Relaxed crystal structures

In2AlAs3 (Pmn21), relaxed in r2SCAN+rVV10:
{"group": "Pmn2_1", "cell": {"a": 4.194, "b": 12.629, "c": 5.928}, "sites": [["Al", "2a", 0, 0.0768, 0], ["In", "2a", 0, 0.7618, 1.0032], ["In", "2a", 0, 0.4123, 1.0061], ["As", "2a", 0, 0.9279, 0.7303], ["As", "2a", 0, 0.2371, 0.7678], ["As", "2a", 0, 0.5865, 0.7664]]}

Ba3AlAs3 (Cmce), relaxed in r2SCAN+rVV10:
{"group": "Cmce", "cell": {"a": 19.843, "b": 6.876, "c": 13.301}, "sites": [["Ba", "8f", 0, 0.1682, 0.3462], ["Ba", "16g", 0.1756, 0.3138, 0.13], ["Al", "8d", 0.0827, 0, 0], ["As", "8f", 0, 0.2043, 0.0954], ["As", "16g", 0.3436, 0.31, 0.1181]]}

In2Al3As5 (Pmn21), relaxed in r2SCAN+rVV10:
{"group": "Pmn2_1", "cell": {"a": 4.116, "b": 20.716, "c": 5.805}, "sites": [["Al", "2a", 0, 0.0481, -0.0014], ["Al", "2a", 0, 0.8578, 0], ["Al", "2a", 0, 0.2376, 0.0031], ["In", "2a", 0, 0.6616, 0.0051], ["In", "2a", 0, 0.4452, 0.0079], ["As", "2a", 0, 0.9528, 0.7431], ["As", "2a", 0, 0.1434, 0.7425], ["As", "2a", 0, 0.7644, 0.7392], ["As", "2a", 0, 0.3367, 0.7768], ["As", "2a", 0, 0.5532, 0.7759]]}

Ga2AlAs3 (Pmn21), relaxed in r2SCAN+rVV10:
{"group": "Pmn2_1", "cell": {"a": 4, "b": 11.998, "c": 5.646}, "sites": [["Al", "2a", 0, 0.0835, 0], ["Ga", "2a", 0, 0.7492, -0.0008], ["Ga", "2a", 0, 0.4169, -0.0014], ["As", "2a", 0, 0.9164, 0.7499], ["As", "2a", 0, 0.2502, 0.7492], ["As", "2a", 0, 0.5831, 0.7484]]}

Zn3Al2As4 (P-42m), relaxed in r2SCAN+rVV10:
{"group": "P-42m", "cell": {"a": 5.687, "c": 5.833}, "sites": [["Al", "1a", 0, 0, 0], ["Al", "1d", 0.5, 0.5, 0], ["Zn", "2f", 0.5, 0, 0.5], ["Zn", "1b", 0.5, 0.5, 0.5], ["As", "4n", 0.2483, 0.2483, 0.2463]]}

Zn3Al2As4 (P-42m), relaxed in r2SCAN+rVV10:
{"group": "P-42m", "cell": {"a": 5.783, "c": 5.679}, "sites": [["Zn", "1a", 0, 0, 0], ["Zn", "1d", 0.5, 0.5, 0], ["Al", "2f", 0.5, 0, 0.5], ["Zn", "1b", 0.5, 0.5, 0.5], ["As", "4n", 0.2474, 0.2474, 0.2488]]}

InAl2As3 (Pmn21), relaxed in r2SCAN+rVV10:
{"group": "Pmn2_1", "cell": {"a": 4.098, "b": 37.166, "c": 5.771}, "sites": [["Al", "2a", 0, 0.0266, -0.0004], ["Al", "2a", 0, 0.92, -0.0005], ["Al", "2a", 0, 0.1331, -0.0004], ["Al", "2a", 0, 0.8133, 0], ["Al", "2a", 0, 0.2395, 0.0015], ["Al", "2a", 0, 0.7072, 0.0043], ["In", "2a", 0, 0.3491, 0.0059], ["In", "2a", 0, 0.591, 0.0086], ["In", "2a", 0, 0.4702, 0.009], ["As", "2a", 0, 0.9733, 0.745], ["As", "2a", 0, 0.0799, 0.745], ["As", "2a", 0, 0.8666, 0.7452], ["As", "2a", 0, 0.1864, 0.7451], ["As", "2a", 0, 0.7599, 0.7447], ["As", "2a", 0, 0.2917, 0.7415], ["As", "2a", 0, 0.6517, 0.7795], ["As", "2a", 0, 0.4098, 0.7784], ["As", "2a", 0, 0.5305, 0.7778]]}

Ca3AlAs3 (Pnma), relaxed in r2SCAN+rVV10:
{"group": "Pnma", "cell": {"a": 12.172, "b": 4.184, "c": 13.349}, "sites": [["Ca", "4c", 0.272, 0.25, 0.2872], ["Ca", "4c", 0.5671, 0.25, 0.3936], ["Ca", "4c", 0.3518, 0.25, 0.9991], ["Al", "4c", 0.5602, 0.25, 0.7977], ["As", "4c", 0.6034, 0.25, 0.6148], ["As", "4c", 0.7465, 0.25, 0.8754], ["As", "4c", 0.0412, 0.25, 0.3513]]}

InAl2As3 (Cc), relaxed in r2SCAN+rVV10:
{"group": "Cc", "cell": {"a": 7.094, "b": 12.304, "c": 7.089, "beta": 109.35}, "sites": [["In", "4a", 0, 0.0862, 0], ["Al", "4a", 0.0007, 0.2534, 0.5007], ["Al", "4a", 0.0006, 0.4172, 0.0001], ["As", "4a", 0.1075, 0.4178, 0.3675], ["As", "4a", 0.1329, 0.2605, 0.8693], ["As", "4a", 0.1367, 0.0926, 0.3901]]}

InAl2As3 (Cmc21), relaxed in r2SCAN+rVV10:
{"group": "Cmc2_1", "cell": {"a": 12.258, "b": 7.084, "c": 6.722}, "sites": [["Al", "8b", 0.1692, 0.3356, 0], ["In", "4a", 0, 0.1725, 0.5009], ["As", "8b", 0.1762, 0.343, 0.366], ["As", "4a", 0, 0.1845, 0.8924]]}
